Relaxed crystal structures

Sc4CS3 (P2/c), relaxed in r2SCAN:
{"group": "P2/c", "cell": {"a": 6.302, "b": 7.238, "c": 6.177, "beta": 109.26}, "sites": [["Sc", "4g", 0.2134, 0.1066, 0.0001], ["Sc", "4g", 0.228, 0.3443, 0.4733], ["C", "2e", 0, 0.1238, 0.25], ["S", "2e", 0, 0.6219, 0.25], ["S", "2f", 0.5, 0.8762, 0.25], ["S", "2f", 0.5, 0.3757, 0.25]]}

Sc4CS3 (C2/m), relaxed in r2SCAN:
{"group": "C2/m", "cell": {"a": 12.062, "b": 3.546, "c": 6.299, "beta": 100.65}, "sites": [["Sc", "4i", 0.1136, 0, 0.3351], ["Sc", "4i", 0.3928, 0, 0.1028], ["C", "2a", 0, 0, 0], ["S", "2d", 0, 0.5, 0.5], ["S", "4i", 0.2433, 0, 0.7472]]}

Sc4CS3 (C2/c), relaxed in r2SCAN:
{"group": "C2/c", "cell": {"a": 12.595, "b": 7.231, "c": 6.166, "beta": 109.54}, "sites": [["Sc", "8f", 0.1069, 0.1046, 0.0004], ["Sc", "8f", 0.1146, 0.3447, 0.4758], ["C", "4e", 0, 0.1231, 0.25], ["S", "4e", 0, 0.6225, 0.25], ["S", "8f", 0.2469, 0.3762, 0.2355]]}

Sc4CS3 (Pnnm), relaxed in r2SCAN:
{"group": "Pnnm", "cell": {"a": 12.047, "b": 6.253, "c": 3.535}, "sites": [["Sc", "4g", 0.1118, 0.2986, 0], ["Sc", "4g", 0.3953, 0.358, 0], ["C", "2a", 0, 0, 0], ["S", "2d", 0, 0.5, 0.5], ["S", "4g", 0.2449, 0.6601, 0]]}
